Relaxed structures: Pb(111) on W-ended WC(0001) (tungsten carbide structure)

The metal film is strained to fit the substrate, and the learned potential PET-MAD placed it. DFT then relaxed the substrate's upper half and the film's two nearest planes, with the rest of the film rigid.

The strained film alone (36 Pb atoms), relaxed in r2SCAN+rVV10:
36
Lattice="-10.1734 2.5173 0 -7.2667 -7.5518 0 0 0 29.4315" pbc="T T F"
Pb -6.96 -6.889 15.081
Pb -10.336 -6.048 15.081
Pb -13.74 -5.213 15.077
Pb -4.541 -4.372 15.071
Pb -7.918 -3.528 15.073
Pb -11.316 -2.689 15.076
Pb -2.12 -1.855 15.082
Pb -5.509 -1.008 15.072
Pb -8.897 -0.165 15.078
Pb -8.424 -5.468 17.745
Pb -11.814 -4.629 17.746
Pb -15.204 -3.792 17.748
Pb -5.995 -2.953 17.744
Pb -9.378 -2.115 17.744
Pb -12.784 -1.278 17.747
Pb -6.967 0.402 17.741
Pb -3.579 -0.437 17.75
Pb -10.359 1.244 17.751
Pb -9.385 -6.907 20.811
Pb -12.776 -6.068 20.811
Pb -16.167 -5.229 20.811
Pb -6.962 -4.39 20.811
Pb -10.354 -3.551 20.811
Pb -13.745 -2.712 20.811
Pb -4.54 -1.873 20.811
Pb -7.931 -1.033 20.811
Pb -11.322 -0.194 20.811
Pb -8.9 -4.949 23.671
Pb -12.291 -4.11 23.671
Pb -15.682 -3.271 23.671
Pb -6.478 -2.432 23.671
Pb -9.869 -1.593 23.671
Pb -13.26 -0.754 23.671
Pb -4.056 0.085 23.671
Pb -7.447 0.924 23.671
Pb -10.838 1.763 23.671

The substrate's slab alone (39 C and 39 W atoms), relaxed in r2SCAN+rVV10:
78
Lattice="-10.1734 2.5173 0 -7.2667 -7.5518 0 0 0 29.4315" pbc="T T F"
C -8.727 -6.712 5.5
C -15.993 -4.195 5.5
C -13.087 -4.195 5.5
C -10.18 -4.195 5.5
C -7.273 -4.195 5.5
C -4.367 -4.195 5.5
C -11.633 -1.677 5.5
C -8.727 -1.677 5.5
C -5.82 -1.677 5.5
C -2.913 -1.677 5.5
C -10.18 0.84 5.5
C -7.273 0.84 5.5
C -4.367 0.84 5.5
W -14.537 -5.033 6.59
W -11.63 -5.033 6.59
W -8.723 -5.033 6.59
W -5.817 -5.033 6.59
W -13.083 -2.516 6.59
W -10.177 -2.516 6.59
W -7.27 -2.516 6.59
W -4.363 -2.516 6.59
W -11.63 0.001 6.59
W -8.723 0.001 6.59
W -5.817 0.001 6.59
W -2.91 0.001 6.59
W -0.003 0.001 6.59
C -8.72 -6.713 8.089
C -15.987 -4.196 8.089
C -13.08 -4.196 8.089
C -10.173 -4.196 8.089
C -7.267 -4.196 8.089
C -4.36 -4.196 8.089
C -11.627 -1.678 8.089
C -8.72 -1.678 8.089
C -5.813 -1.678 8.089
C -2.907 -1.678 8.089
C -10.173 0.839 8.089
C -7.267 0.839 8.089
C -4.36 0.839 8.089
W -14.535 -5.035 9.461
W -11.628 -5.035 9.461
W -8.721 -5.035 9.461
W -5.815 -5.035 9.461
W -13.081 -2.518 9.461
W -10.175 -2.518 9.461
W -7.268 -2.518 9.461
W -4.361 -2.518 9.461
W -11.628 0 9.461
W -8.721 0 9.461
W -5.815 0 9.461
W -2.908 -0.001 9.461
W -0.001 0 9.461
C -8.722 -6.713 10.905
C -15.988 -4.196 10.905
C -13.082 -4.196 10.905
C -10.175 -4.196 10.905
C -7.268 -4.196 10.905
C -4.362 -4.196 10.905
C -11.628 -1.679 10.905
C -8.722 -1.679 10.905
C -5.815 -1.679 10.905
C -2.908 -1.679 10.905
C -10.175 0.839 10.905
C -7.268 0.839 10.905
C -4.361 0.839 10.905
W -14.535 -5.035 12.259
W -11.628 -5.035 12.259
W -8.722 -5.035 12.259
W -5.815 -5.035 12.259
W -13.082 -2.518 12.259
W -10.175 -2.518 12.259
W -7.268 -2.518 12.259
W -4.362 -2.518 12.259
W -11.628 -0.001 12.259
W -8.722 -0.001 12.259
W -5.815 -0.001 12.259
W -2.908 -0.001 12.259
W -0.001 -0.001 12.259

The strained film alone (36 Pb atoms), relaxed in r2SCAN+rVV10:
36
Lattice="-10.1734 2.5173 0 -7.2667 -7.5518 0 0 0 29.4315" pbc="T T F"
Pb -7.092 -6.354 14.592
Pb -10.483 -5.515 14.592
Pb -13.874 -4.676 14.592
Pb -4.67 -3.837 14.592
Pb -8.061 -2.998 14.592
Pb -11.452 -2.159 14.592
Pb -2.248 -1.32 14.592
Pb -5.639 -0.481 14.592
Pb -9.03 0.358 14.592
Pb -9.027 -6.91 17.295
Pb -12.418 -6.071 17.295
Pb -15.81 -5.231 17.295
Pb -6.605 -4.392 17.295
Pb -9.996 -3.553 17.295
Pb -13.387 -2.714 17.295
Pb -4.183 -1.875 17.295
Pb -7.574 -1.036 17.295
Pb -10.965 -0.197 17.295
Pb -8.543 -4.955 20.273
Pb -11.934 -4.116 20.273
Pb -15.325 -3.277 20.273
Pb -6.121 -2.438 20.273
Pb -9.512 -1.599 20.273
Pb -12.903 -0.759 20.273
Pb -3.698 0.08 20.273
Pb -7.09 0.919 20.273
Pb -10.481 1.758 20.273
Pb -7.09 -6.353 23.133
Pb -10.481 -5.514 23.133
Pb -13.872 -4.675 23.133
Pb -4.667 -3.836 23.133
Pb -8.058 -2.997 23.133
Pb -11.45 -2.158 23.133
Pb -2.245 -1.319 23.133
Pb -5.636 -0.48 23.133
Pb -9.027 0.359 23.133
